Relaxed surfaces of La5Y3O12 (I213)

Miller indices refer to the conventional cell with roughly a = 11.0 Å. A slab's termination, or an adsorbate's site, needn't be the most stable one. Unless it was free, the lattice is the bulk crystal's, which may come from another functional.

A (111) slab (40 La, 96 O and 24 Y atoms), relaxed in r2SCAN with the first 71 atoms held:
160
Lattice="15.6558 0 0 7.8279 13.5583 0 0 0 27.3906" pbc="T T F"
O 13.628 3.606 11.354
O 15.448 6.741 11.38
O 17.749 10.008 11.38
O 21.375 9.999 11.354
O 13.77 10.367 11.38
O 11.965 13.512 11.354
Y 9.547 1.267 11.825
Y 4.151 4.656 11.825
Y 9.785 7.635 11.825
La 17.613 7.661 11.844
La 13.484 8.033 11.844
La 15.871 11.423 11.844
La 15.839 4.413 11.944
La 11.558 11.193 11.944
La 19.57 11.511 11.944
Y 2.194 0.993 12.213
La 5.871 1.378 12.195
Y 13.699 1.404 12.213
La 11.527 4.395 12.195
La 7.828 4.519 12.244
La 6.086 7.785 12.195
Y 7.591 11.162 12.213
O 15.866 2.053 12.544
O 9.5 12.35 12.544
O 21.601 12.714 12.544
O 11.531 1.932 12.714
O 3.735 2.606 12.714
O 8.217 9.02 12.714
O 17.897 5.364 12.835
O 11.353 8.935 12.835
O 17.717 12.817 12.835
O 8.006 2.277 13.179
O 5.797 5.486 13.179
O 9.681 5.795 13.179
O 13.851 7.979 14.211
O 17.476 8.006 14.211
O 15.64 11.132 14.211
O 15.433 4.63 14.327
O 19.585 11.05 14.327
O 11.949 11.436 14.327
O 2.093 0.969 14.575
O 5.719 0.96 14.55
O 13.77 1.328 14.575
O 11.965 4.473 14.55
O 5.8 8.125 14.55
O 7.62 11.261 14.575
La 15.871 2.384 15.039
Y 17.375 5.786 15.021
Y 11.979 9.176 15.021
La 9.785 12.18 15.039
Y 17.613 12.154 15.021
La 21.312 12.553 15.039
La 11.558 2.154 15.14
La 3.914 2.472 15.14
La 8.012 8.933 15.14
Y 7.591 2.123 15.409
Y 10.022 5.512 15.409
Y 5.871 5.923 15.409
La 13.699 5.898 15.391
La 19.355 8.915 15.391
La 15.656 9.039 15.44
La 13.914 12.304 15.391
O 9.5 3.311 15.74
O 5.945 3.675 15.74
O 8.038 6.572 15.74
O 19.359 6.452 15.91
O 11.563 7.125 15.91
O 16.045 13.54 15.91
O 17.717 3.779 16.031
O 10.07 9.884 16.031
O 19.181 13.454 16.031
O 15.782 2.209 7.926
O 9.677 12.344 7.926
O 21.508 12.564 7.926
O 3.891 2.1 8.085
O 11.891 2.32 8.085
O 7.701 9.138 8.085
O 7.682 2.251 8.278
O 9.865 5.528 8.278
O 5.936 5.78 8.278
O 13.583 5.55 8.385
O 19.713 8.988 8.385
O 13.671 12.578 8.385
La 0 0 8.712
La 9.831 3.15 8.664
La 5.64 3.469 8.664
La 8.012 6.939 8.664
Y 12.08 0.221 8.827
Y 1.979 2.986 8.827
La 19.518 6.749 8.787
La 11.741 6.839 8.787
Y 9.425 10.351 8.827
La 15.708 13.529 8.787
La 13.956 3.272 8.866
La 21.5 10.451 8.866
La 11.511 13.394 8.866
Y 15.358 6.626 9.182
Y 17.894 9.988 9.182
Y 13.715 10.503 9.182
O 17.274 7.776 9.297
O 13.753 8.269 9.297
O 15.94 11.072 9.297
O 16.117 4.574 9.562
O 11.558 10.872 9.562
O 19.292 11.671 9.562
O 10.002 0.82 9.666
O 3.537 4.486 9.666
O 9.945 8.252 9.666
O 13.68 0.983 10.018
O 1.839 1.219 10.018
O 7.964 11.356 10.018
O 6.016 3.457 11.011
O 9.654 3.481 11.011
O 7.814 6.62 11.011
O 7.59 0.073 11.111
O 11.798 6.536 11.111
O 4.096 6.949 11.111
O 15.817 6.791 16.33
O 13.628 10.024 16.33
O 17.522 10.302 16.33
O 15.605 2.128 17.39
O 21.666 12.45 17.39
O 9.697 12.539 17.39
O 4.018 1.955 17.472
O 11.954 2.502 17.472
O 7.512 9.101 17.472
O 13.495 5.493 17.741
O 19.807 8.941 17.741
O 13.665 12.683 17.741
O 7.6 2.233 17.815
O 9.922 5.465 17.815
O 5.961 5.86 17.815
La 9.817 3.075 18.138
La 5.582 3.519 18.138
La 8.084 6.964 18.138
Y 11.974 0.107 18.265
Y 1.934 3.135 18.265
La 19.276 6.65 18.286
La 11.777 7.098 18.286
Y 9.576 10.316 18.265
La 15.914 13.369 18.286
Y 15.445 6.654 18.486
Y 17.826 10.049 18.486
Y 13.696 10.414 18.486
La 14.01 3.226 18.586
La 21.513 10.52 18.586
La 11.445 13.371 18.586
La 0 0 18.764
O 17.308 7.866 18.801
O 13.814 8.195 18.801
O 15.846 11.056 18.801
O 9.991 0.906 18.918
O 3.617 4.453 18.918
O 9.876 8.199 18.918
O 15.988 4.577 18.975
O 11.626 10.982 18.975
O 19.354 11.557 18.975
O 13.645 1.075 19.384
O 1.937 1.204 19.384
O 7.902 11.279 19.384

A (100) slab (20 La, 48 O and 12 Y atoms), relaxed in r2SCAN:
80
Lattice="11.0703 0 0 0 11.0703 0 0 0 26.7103" pbc="T T F"
O 2.913 3.038 7.115
Y 2.739 4.938 8.061
La 5.5 2.736 8.265
Y 0.094 8.355 8.501
La 1.689 1.72 8.571
O 1.741 6.791 8.732
O 9.629 9.726 9.042
O 7.082 4.134 9.115
O 10.513 1.746 9.324
O 4.369 4.536 9.321
O 1.467 9.69 9.44
O 6.678 1.315 9.536
O 3.847 1.537 9.496
O 1.622 3.879 9.478
O 9.951 7.043 9.634
O 5.582 7.76 9.866
La 8.483 2.687 10.331
La 8.112 8.479 10.31
La 3.205 8.046 10.392
Y 5.975 5.621 10.543
La 0.338 5.581 10.673
La 10.846 10.959 10.682
Y 5.248 0.221 10.8
La 3.315 3.29 11.225
O 1.598 1.45 11.633
O 9.777 4.241 11.638
O 4.152 6.194 11.746
O 6.852 10.029 11.705
O 3.956 9.734 11.896
O 7.28 6.883 12.008
O 1.428 7.27 12.031
O 6.593 3.975 12.098
O 9.707 9.328 12.061
O 9.509 1.31 12.253
O 4.603 1.624 12.268
O 1.609 4.314 12.402
Y 0.141 2.713 12.874
La 5.616 8.292 12.975
Y 8.321 10.69 13.243
La 8.323 5.196 13.285
La 2.788 0.339 13.425
Y 2.786 5.916 13.467
La 0.08 8.314 13.736
Y 5.676 2.822 13.837
O 7.144 1.221 14.308
O 10.138 3.911 14.442
O 3.974 4.225 14.457
O 1.058 1.561 14.613
O 4.172 7.277 14.649
O 6.963 9.336 14.679
O 1.745 9.722 14.702
O 9.491 6.871 14.814
O 1.317 6.576 15.006
O 9.687 10.412 14.964
O 4.241 1.294 15.072
O 7.133 4.085 15.077
La 8.85 2.245 15.485
Y 10.783 5.314 15.91
La 5.311 5.647 16.029
La 5.873 11.025 16.037
Y 0.44 10.985 16.167
La 8.74 8.56 16.318
La 2.948 2.848 16.38
La 2.576 8.126 16.401
O 0.047 8.846 16.844
O 4.416 9.563 17.076
O 7.157 1.656 17.232
O 9.382 3.998 17.214
O 1.143 4.22 17.174
O 7.002 6.916 17.27
O 9.904 0.999 17.389
O 4.978 3.789 17.386
O 1.547 1.401 17.596
O 4.094 6.879 17.668
O 7.276 9.815 17.978
La 7.224 3.816 18.14
Y 5.629 8.25 18.209
La 11.035 2.799 18.445
Y 8.274 0.597 18.649
O 8.448 2.497 19.595

A (110) slab (20 La, 48 O and 12 Y atoms), relaxed in r2SCAN with the first 31 atoms held:
80
Lattice="9.5872 0 0 -3.1957 9.0389 0 0 0 29.7911" pbc="T T F"
La 4.618 3.141 11.949
Y -1.792 7.635 11.949
O 6.986 3.486 12.085
O -0.438 5.795 12.053
Y 7.795 1.267 12.186
O 2.123 3.311 12.234
O -0.903 9.02 13.517
O -0.438 2.277 13.727
O 2.123 6.572 13.695
La 4.618 6.903 13.691
La 1.523 8.933 13.722
La -1.373 4.519 13.906
O 6.986 6.613 13.921
O 7.102 0.111 14.129
Y 1.792 2.123 14.143
O 4.154 2.222 14.113
La -1.422 7.785 15.648
O 6.986 3.459 15.711
O 2.123 3.675 15.789
O 4.154 5.848 15.792
La 8.165 1.378 15.863
O -0.438 5.486 15.937
Y 1.792 5.923 15.863
O 0.933 8.125 15.934
O 0.933 0.96 16.015
La 4.618 3.514 16.078
Y 7.795 4.656 17.582
O 7.102 6.917 17.612
O 4.129 8.992 17.597
O 3.906 2.011 17.804
La 1.523 2.472 17.82
La 5.101 3.143 7.885
O 0.88 1.403 8.02
O 0.515 7.766 7.991
O 5.975 1.022 8.235
O 7.271 3.542 8.178
La 1.798 5.931 8.166
Y 8.196 1.387 8.293
O 3.991 5.2 8.261
La -1.784 8.185 8.277
O 5.442 8.307 8.274
Y 4.628 0.096 9.698
O 3.979 2.387 9.74
O 0.931 4.535 9.737
La 4.802 6.858 9.912
O 7.169 6.544 9.956
La 1.572 2.212 10.101
O 2.334 7.063 10.115
La -1.42 4.436 10.208
O 8.736 1.987 10.295
O -0.828 8.979 10.326
O 5.596 0.811 11.655
Y 1.812 5.502 11.747
O 5.599 8.262 11.829
O 4.145 5.456 11.856
O -0.894 2.618 17.973
La 4.737 6.66 17.958
La 1.79 8.884 18.021
O 2.285 6.45 18.052
O 5.597 4.39 18.165
Y 8.225 1.047 19.534
O -0.812 5.394 19.544
O 0.962 0.998 19.621
O 2.395 3.763 19.734
Y 4.572 3.076 19.813
La -1.749 7.697 19.825
O 5.954 1.207 19.928
O 5.372 7.85 19.992
O 0.662 8.018 20.02
Y 1.451 5.799 20.165
O 5.481 4.594 21.136
O 8.568 2.224 21.368
La 1.4 2.476 21.497
La 7.966 4.481 21.546
O 2.886 6.957 21.528
La 5.032 0.052 21.644
O 3.656 1.823 21.59
Y 5.055 6.566 21.67
O 0.658 4.598 21.881
O -2.357 6.769 21.899

A (321) slab (40 La, 96 O and 24 Y atoms), relaxed in r2SCAN with the first 60 atoms held:
160
Lattice="9.5872 0 0 -3.1957 23.9146 0 0 0 28.2152" pbc="T T F"
La 4.618 9.156 11.813
Y -1.792 21.132 11.83
La 1.773 14.9 11.894
O 7.102 12.873 12.149
O -0.782 19.123 12.164
La 8.165 7.067 12.309
La 1.823 0.854 12.39
Y 1.404 18.531 12.48
O 0.933 6.722 12.589
La 4.719 12.771 12.598
O 2.293 12.571 12.696
Y 7.795 10.728 12.861
La 1.773 4.51 12.967
Y 4.987 16.448 12.95
O -0.438 22.591 12.955
O 4.129 4.925 13.126
O 7.35 16.458 13.053
O 2.758 16.827 13.18
O 4.154 22.666 13.338
Y 1.792 22.582 13.399
O 5.61 10.705 13.531
O 2.293 20.353 13.508
O 7.35 2.727 13.737
La 4.719 20.338 13.731
Y 4.987 2.821 13.78
La 1.523 8.741 13.8
O 3.906 8.301 13.936
O -0.903 8.926 13.925
O 2.758 2.432 13.993
La -1.773 14.285 13.951
O 0.594 14.656 13.967
O -2.486 20.676 14.044
O 5.318 14.538 14.164
O 0.594 0.443 14.443
O 5.318 0.673 14.445
O 7.324 6.289 14.414
O -0.782 12.022 14.433
La -1.773 18.41 14.365
O 5.318 18.098 14.478
O 0.594 18.211 14.678
La 7.814 0.615 14.772
Y 1.404 12.592 14.788
La 4.969 6.359 14.853
O 0.71 4.333 15.108
O 2.414 10.582 15.123
La 1.823 16.228 15.349
La -1.422 22.441 15.267
Y 4.6 9.99 15.438
O 0.933 22.096 15.548
La 7.914 4.23 15.557
O 5.489 4.03 15.655
Y 1.404 2.187 15.819
Y 8.183 7.907 15.909
O 2.758 14.051 15.914
La 1.773 19.883 15.926
O 0.958 7.917 16.012
O 5.953 8.286 16.139
O 4.129 20.299 16.085
O 7.35 14.125 16.297
Y 4.987 14.041 16.357
O 0.954 19.738 7.831
Y -1.278 19.63 8.067
O 6.306 19.454 8.484
O 7.706 11.436 8.622
O 0.8 23.475 8.596
O 5.933 5.279 8.679
O 3.81 17.375 8.666
O -0.799 17.754 8.73
La 1.538 17.741 8.88
La -1.346 23.368 8.948
Y 7.939 5.517 9.055
O 8.96 3.679 9.156
La 1.665 21.305 9.345
O 3.931 21.394 9.333
La 8.134 9.569 9.488
La 4.988 15.686 9.457
O -0.92 21.253 9.613
O -0.35 7.288 9.727
Y 1.334 3.242 9.757
O 7.174 15.16 9.761
Y 4.699 19.292 9.802
O 2.573 1.457 10.043
La -1.328 13.136 10.003
Y 4.968 0.918 10.097
O 7.149 1.034 10.129
O 0.986 13.335 10.229
O 2.266 4.982 10.484
O 2.309 19.236 10.502
La 4.785 5.119 10.596
Y 1.781 7.213 10.589
O 3.962 7.275 10.596
La -1.638 17.204 10.808
O 4.022 11.206 10.927
La 4.622 22.767 10.943
O -2.535 23.261 10.949
Y 1.83 11.437 10.965
O 0.742 16.783 11.018
O 5.482 17.384 10.969
O 7.286 5.256 11.121
O -0.433 10.86 11.061
O 2.044 23.065 11.225
La 7.701 2.85 11.327
O 7 8.948 11.435
O 4.119 14.805 11.433
O 5.222 2.727 11.473
O 2.012 9.2 11.519
O 5.651 20.575 11.509
O 0.587 2.863 11.719
O 8.818 2.201 16.447
O 5.366 11.794 16.548
O -2.251 18.094 16.667
Y 4.999 18.268 16.722
La 4.738 0.123 16.785
O 2.341 0.452 16.832
O 3.909 23.739 16.841
La 7.906 11.815 16.878
O 2.711 17.802 16.879
La 1.435 5.76 16.964
O 3.86 6.215 17.047
O 8.522 5.995 17.101
O -0.888 9.621 17.135
O 0.758 12.116 17.124
La 1.367 9.862 17.243
O 2.388 3.566 17.442
O 0.589 15.766 17.357
O 5.197 16.055 17.369
O -2.232 21.701 17.352
La -1.831 16.007 17.823
Y 4.637 4.055 17.906
O 3.76 9.558 17.854
La 4.91 21.698 18.035
La 5.11 7.646 18.205
La 1.784 14.022 18.202
Y 7.894 1.405 18.26
O 5.615 2.029 18.291
O 0.96 19.74 18.263
O 4.058 13.625 18.557
Y 1.3 17.483 18.626
O 5.537 19.374 18.555
La -1.725 19.624 18.595
O 6.054 5.654 18.83
O 6.913 11.223 18.927
La 4.9 11.497 18.856
Y -1.487 23.308 18.858
O 0.879 23.415 19.005
O 5.979 23.826 18.956
Y 8.238 5.328 19.124
O 0.814 5.589 19.216
O -0.748 17.574 19.21
O 8.607 3.3 19.286
La 1.515 3.287 19.624
O 6.727 14.975 19.588
La 4.753 15.727 19.59
O 2.384 15.839 19.589
O 3.331 21.921 19.588
O 3.817 3.537 19.906
La 1.301 21.28 19.924
O -1.004 21.455 19.956
O 2.258 1.218 20.227
La 4.448 1.396 20.249
